Relaxed structures: Fm-3m Mg2Sn(111) on R-3m RbDyO2(0001)

7 cells of Mg2Sn(111) on 12 of RbDyO2(0001), with [2-31] along [01-10]; the film is strained by −4.7% and −4.7% in the plane and +2.4% along its normal. The learned potential PET-MAD placed the film on the substrate, for up to three pairs of terminations. DFT then relaxed up to 6 Å on each side of the interface, with the rest of the substrate held and the rest of the film rigid, and the same atoms of each slab alone.

The interface (36 Dy, 84 Mg, 72 O, 36 Rb and 42 Sn atoms), relaxed in r2SCAN+rVV10:
270
Lattice="-10.3993 6.0041 0 -10.3993 -6.0041 0 0 0 57.6" pbc="T T F"
Rb -8.796 -3.079 6.757
Rb -17.462 -0.077 6.757
Rb -10.529 -0.077 6.757
Rb -3.596 -0.077 6.757
Rb -12.263 2.925 6.757
Rb -5.33 2.925 6.757
O -7.002 -4.04 8.592
O -15.668 -1.038 8.592
O -8.735 -1.038 8.592
O -1.802 -1.038 8.592
O -10.468 1.964 8.592
O -3.535 1.964 8.592
O -10.359 -3.976 8.703
O -19.025 -0.974 8.703
O -12.092 -0.974 8.703
O -5.159 -0.974 8.703
O -13.825 2.028 8.703
O -6.892 2.028 8.703
Dy -12.126 -4.997 9.687
Dy -13.859 -1.995 9.687
Dy -6.926 -1.995 9.687
Dy -15.593 1.007 9.687
Dy -8.66 1.007 9.687
Dy -10.393 4.009 9.687
Dy -8.682 -5.01 9.834
Dy -10.415 -2.008 9.834
Dy -3.482 -2.008 9.834
Dy -12.149 0.994 9.834
Dy -5.216 0.994 9.834
Dy -6.949 3.996 9.834
O -12.172 -3.023 10.903
O -5.239 -3.023 10.903
O -13.905 -0.021 10.903
O -6.973 -0.021 10.903
O -0.04 -0.021 10.903
O -8.706 2.982 10.903
O -15.579 -2.987 10.955
O -8.646 -2.987 10.955
O -17.312 0.015 10.955
O -10.379 0.015 10.955
O -3.446 0.015 10.955
O -12.112 3.017 10.955
Rb -10.399 -4.003 13.001
Rb -6.933 -4.003 13.001
Rb -15.599 -1.001 13.001
Rb -12.133 -1.001 13.001
Rb -8.666 -1.001 13.001
Rb -5.2 -1.001 13.001
Rb -1.733 -1.001 13.001
Rb -13.866 2.001 13.001
Rb -10.399 2.001 13.001
Rb -6.933 2.001 13.001
Rb -3.466 2.001 13.001
Rb -8.666 5.003 13.001
O -8.666 -5.003 15.095
O -13.866 -2.001 15.095
O -10.399 -2.001 15.095
O -6.933 -2.001 15.095
O -3.466 -2.001 15.095
O -15.599 1.001 15.095
O -12.133 1.001 15.095
O -8.666 1.001 15.095
O -5.2 1.001 15.095
O -1.733 1.001 15.095
O -10.399 4.003 15.095
O -6.933 4.003 15.095
Dy -12.133 -3.002 16.239
Dy -8.666 -3.002 16.239
Dy -5.2 -3.002 16.239
Dy -17.332 0 16.239
Dy -13.866 0 16.239
Dy -10.399 0 16.239
Dy -6.933 0 16.239
Dy -3.466 0 16.239
Dy 0 0 16.239
Dy -12.133 3.002 16.239
Dy -8.666 3.002 16.239
Dy -5.2 3.002 16.239
O -10.399 -4.003 17.384
O -6.933 -4.003 17.384
O -15.599 -1.001 17.384
O -12.133 -1.001 17.384
O -8.666 -1.001 17.384
O -5.2 -1.001 17.384
O -1.733 -1.001 17.384
O -13.866 2.001 17.384
O -10.399 2.001 17.384
O -6.933 2.001 17.384
O -3.466 2.001 17.384
O -8.666 5.003 17.384
Rb -8.666 -5.003 19.477
Rb -13.866 -2.001 19.477
Rb -10.399 -2.001 19.477
Rb -6.933 -2.001 19.477
Rb -3.466 -2.001 19.477
Rb -15.599 1.001 19.477
Rb -12.133 1.001 19.477
Rb -8.666 1.001 19.477
Rb -5.2 1.001 19.477
Rb -1.733 1.001 19.477
Rb -10.399 4.003 19.477
Rb -6.933 4.003 19.477
O -8.697 -3.019 21.535
O -17.362 -0.018 21.532
O -10.429 -0.017 21.537
O -3.495 -0.018 21.535
O -12.162 2.985 21.535
O -5.227 2.984 21.532
O -10.362 -5.982 21.599
O -12.094 -2.981 21.598
O -5.162 -2.981 21.59
O -13.825 0.021 21.592
O -6.896 0.02 21.593
O -8.628 3.025 21.596
Dy -13.854 -3.999 22.64
Dy -6.924 -3.997 22.633
Dy -15.588 -0.997 22.631
Dy -8.657 -0.995 22.644
Dy -1.721 -0.994 22.644
Dy -10.389 2.008 22.645
Dy -10.415 -4.011 22.797
Dy -12.143 -1.007 22.799
Dy -5.217 -1.01 22.787
Dy -13.877 1.992 22.788
Dy -6.947 1.994 22.794
Dy -8.679 4.994 22.8
O -13.917 -2.029 23.775
O -6.983 -2.035 23.774
O -15.647 0.971 23.768
O -8.715 0.971 23.774
O -1.787 0.97 23.778
O -10.451 3.972 23.775
O -17.256 -1.958 23.888
O -10.329 -1.961 23.892
O -3.401 -1.964 23.891
O -18.989 1.041 23.891
O -12.064 1.042 23.892
O -5.133 1.04 23.887
Rb -8.546 -2.958 25.685
Rb -15.463 -2.922 25.683
Rb -17.162 0.088 25.676
Rb -10.265 0.074 25.704
Rb -3.391 0.057 25.681
Rb -12.034 3.078 25.689
Mg -13.578 -0.994 29.135
Mg -15.091 3.28 29.126
Mg -1.675 0.726 29.208
Mg -6.193 1.551 29.194
Mg -9.139 -1.865 29.317
Mg -18.077 -0.162 29.278
Mg -10.597 2.433 29.281
Sn -16.056 -1.869 29.927
Sn -4.176 -0.147 29.916
Sn -13.102 1.576 29.936
Sn -7.145 -3.589 29.972
Sn -11.627 -2.712 29.991
Sn -8.641 0.702 30.016
Sn -10.141 4.997 30.028
Mg -9.637 -4.433 31.116
Mg -14.098 -3.582 31.087
Mg -6.629 -1.012 31.1
Mg -11.143 -0.141 31.108
Mg -15.556 0.704 31.088
Mg -8.125 3.281 31.113
Mg -12.63 4.14 31.096
Mg -7.15 -3.576 32.977
Mg -11.614 -2.715 32.985
Mg -16.062 -1.856 32.97
Mg -4.18 -0.139 32.971
Mg -8.639 0.712 32.989
Mg -13.097 1.576 32.975
Mg -10.128 5.002 32.992
Sn -9.629 -4.43 34.019
Sn -14.086 -3.573 34.019
Sn -6.658 -0.999 34.019
Sn -11.115 -0.142 34.019
Sn -15.572 0.716 34.019
Sn -8.144 3.289 34.019
Sn -12.6 4.147 34.019
Mg -9.134 -1.856 35.054
Mg -13.591 -0.998 35.054
Mg -18.047 -0.141 35.054
Mg -1.706 0.717 35.054
Mg -6.162 1.575 35.054
Mg -10.619 2.433 35.054
Mg -15.076 3.29 35.054
Mg -9.63 -4.432 36.966
Mg -14.087 -3.574 36.966
Mg -6.659 -1.001 36.966
Mg -11.116 -0.143 36.966
Mg -15.573 0.715 36.966
Mg -8.145 3.288 36.966
Mg -12.602 4.146 36.966
Sn -9.134 -1.857 38.001
Sn -13.591 -0.999 38.001
Sn -18.048 -0.142 38.001
Sn -1.706 0.716 38.001
Sn -6.163 1.574 38.001
Sn -10.62 2.432 38.001
Sn -15.076 3.289 38.001
Mg -7.153 -3.571 39.035
Mg -11.61 -2.714 39.035
Mg -16.067 -1.856 39.035
Mg -4.182 -0.141 39.035
Mg -8.639 0.717 39.035
Mg -13.095 1.575 39.035
Mg -10.124 5.006 39.035
Mg -9.135 -1.858 40.947
Mg -13.592 -1.001 40.947
Mg -18.049 -0.143 40.947
Mg -1.707 0.715 40.947
Mg -6.164 1.573 40.947
Mg -10.621 2.43 40.947
Mg -15.078 3.288 40.947
Sn -7.153 -3.573 41.983
Sn -11.61 -2.715 41.983
Sn -16.067 -1.857 41.983
Sn -4.182 -0.142 41.983
Sn -8.639 0.716 41.983
Sn -13.096 1.574 41.983
Sn -10.124 5.005 41.983
Mg -9.629 -4.429 43.017
Mg -14.086 -3.571 43.017
Mg -6.658 -0.998 43.017
Mg -11.115 -0.141 43.017
Mg -15.572 0.717 43.017
Mg -8.143 3.29 43.017
Mg -12.6 4.148 43.017
Mg -7.154 -3.574 44.929
Mg -11.611 -2.716 44.929
Mg -16.068 -1.858 44.929
Mg -4.183 -0.143 44.929
Mg -8.64 0.715 44.929
Mg -13.097 1.573 44.929
Mg -10.126 5.003 44.929
Sn -9.629 -4.43 45.964
Sn -14.086 -3.573 45.964
Sn -6.658 -0.999 45.964
Sn -11.115 -0.142 45.964
Sn -15.572 0.716 45.964
Sn -8.144 3.289 45.964
Sn -12.6 4.147 45.964
Mg -9.133 -1.859 47.015
Mg -13.59 -1.001 47.015
Mg -18.047 -0.143 47.015
Mg -1.705 0.714 47.015
Mg -6.162 1.572 47.015
Mg -10.619 2.43 47.015
Mg -15.076 3.288 47.015
Mg -9.633 -4.43 48.88
Mg -14.09 -3.573 48.88
Mg -6.662 -0.999 48.88
Mg -11.119 -0.142 48.88
Mg -15.576 0.716 48.88
Mg -8.148 3.289 48.88
Mg -12.605 4.147 48.88
Sn -9.139 -1.854 49.995
Sn -13.595 -0.996 49.995
Sn -18.052 -0.138 49.995
Sn -1.711 0.72 49.995
Sn -6.167 1.577 49.995
Sn -10.624 2.435 49.995
Sn -15.081 3.293 49.995
Mg -7.158 -3.568 50.822
Mg -11.615 -2.71 50.822
Mg -16.072 -1.853 50.822
Mg -4.187 -0.137 50.822
Mg -8.644 0.721 50.822
Mg -13.101 1.578 50.822
Mg -10.129 5.009 50.822

The strained slab of Fm-3m Mg2Sn(111) alone (84 Mg and 42 Sn atoms), relaxed in r2SCAN+rVV10:
126
Lattice="-10.3993 6.0041 0 -10.3993 -6.0041 0 0 0 35.84" pbc="T T F"
Mg -9.137 -1.865 7.134
Mg -13.594 -1.008 7.134
Mg -18.05 -0.15 7.134
Mg -1.709 0.708 7.134
Mg -6.165 1.565 7.134
Mg -10.622 2.423 7.134
Mg -15.079 3.281 7.135
Sn -7.156 -3.582 7.911
Sn -11.612 -2.724 7.91
Sn -16.07 -1.866 7.91
Sn -4.184 -0.151 7.911
Sn -8.641 0.708 7.91
Sn -13.098 1.565 7.911
Sn -10.127 4.996 7.91
Mg -9.631 -4.439 9.021
Mg -14.088 -3.582 9.021
Mg -6.66 -1.009 9.021
Mg -11.117 -0.151 9.021
Mg -15.574 0.707 9.021
Mg -8.146 3.28 9.021
Mg -12.602 4.138 9.021
Mg -7.152 -3.58 10.903
Mg -11.609 -2.722 10.902
Mg -16.066 -1.864 10.903
Mg -4.181 -0.149 10.903
Mg -8.638 0.709 10.902
Mg -13.095 1.567 10.903
Mg -10.124 4.998 10.902
Sn -9.628 -4.437 11.95
Sn -14.085 -3.58 11.95
Sn -6.657 -1.006 11.95
Sn -11.114 -0.149 11.95
Sn -15.57 0.709 11.95
Sn -8.142 3.282 11.95
Sn -12.599 4.14 11.95
Mg -9.133 -1.863 12.984
Mg -13.589 -1.005 12.984
Mg -18.046 -0.148 12.984
Mg -1.704 0.71 12.984
Mg -6.161 1.568 12.984
Mg -10.618 2.426 12.984
Mg -15.075 3.283 12.984
Mg -9.629 -4.439 14.896
Mg -14.086 -3.581 14.896
Mg -6.658 -1.008 14.896
Mg -11.115 -0.15 14.896
Mg -15.572 0.708 14.896
Mg -8.143 3.281 14.896
Mg -12.6 4.139 14.896
Sn -9.133 -1.864 15.931
Sn -13.589 -1.006 15.931
Sn -18.046 -0.149 15.931
Sn -1.705 0.709 15.931
Sn -6.161 1.567 15.931
Sn -10.618 2.424 15.931
Sn -15.075 3.282 15.931
Mg -7.152 -3.578 16.966
Mg -11.608 -2.721 16.966
Mg -16.065 -1.863 16.966
Mg -4.18 -0.148 16.966
Mg -8.637 0.71 16.966
Mg -13.094 1.568 16.966
Mg -10.123 4.999 16.966
Mg -9.134 -1.865 18.878
Mg -13.591 -1.008 18.878
Mg -18.048 -0.15 18.878
Mg -1.706 0.708 18.878
Mg -6.163 1.565 18.878
Mg -10.62 2.423 18.878
Mg -15.076 3.281 18.878
Sn -7.152 -3.58 19.913
Sn -11.609 -2.722 19.913
Sn -16.066 -1.864 19.913
Sn -4.181 -0.149 19.913
Sn -8.637 0.709 19.913
Sn -13.094 1.567 19.913
Sn -10.123 4.998 19.913
Mg -9.628 -4.436 20.947
Mg -14.085 -3.578 20.947
Mg -6.657 -1.005 20.947
Mg -11.113 -0.148 20.947
Mg -15.57 0.71 20.947
Mg -8.142 3.283 20.947
Mg -12.599 4.141 20.947
Mg -7.153 -3.581 22.859
Mg -11.61 -2.723 22.859
Mg -16.067 -1.865 22.859
Mg -4.182 -0.15 22.859
Mg -8.639 0.708 22.859
Mg -13.096 1.565 22.859
Mg -10.124 4.996 22.859
Sn -9.628 -4.437 23.894
Sn -14.085 -3.58 23.894
Sn -6.657 -1.006 23.894
Sn -11.114 -0.149 23.894
Sn -15.57 0.709 23.894
Sn -8.142 3.282 23.894
Sn -12.599 4.14 23.894
Mg -9.132 -1.866 24.945
Mg -13.589 -1.008 24.945
Mg -18.046 -0.15 24.945
Mg -1.704 0.707 24.945
Mg -6.161 1.565 24.945
Mg -10.618 2.423 24.945
Mg -15.075 3.281 24.945
Mg -9.632 -4.437 26.811
Mg -14.089 -3.58 26.811
Mg -6.661 -1.007 26.811
Mg -11.118 -0.149 26.811
Mg -15.575 0.709 26.811
Mg -8.146 3.282 26.811
Mg -12.603 4.14 26.811
Sn -9.137 -1.861 27.925
Sn -13.594 -1.003 27.925
Sn -18.051 -0.145 27.925
Sn -1.709 0.713 27.925
Sn -6.166 1.57 27.925
Sn -10.623 2.428 27.925
Sn -15.08 3.286 27.925
Mg -7.157 -3.575 28.752
Mg -11.614 -2.717 28.752
Mg -16.07 -1.86 28.752
Mg -4.186 -0.144 28.752
Mg -8.642 0.713 28.752
Mg -13.099 1.571 28.752
Mg -10.128 5.002 28.752
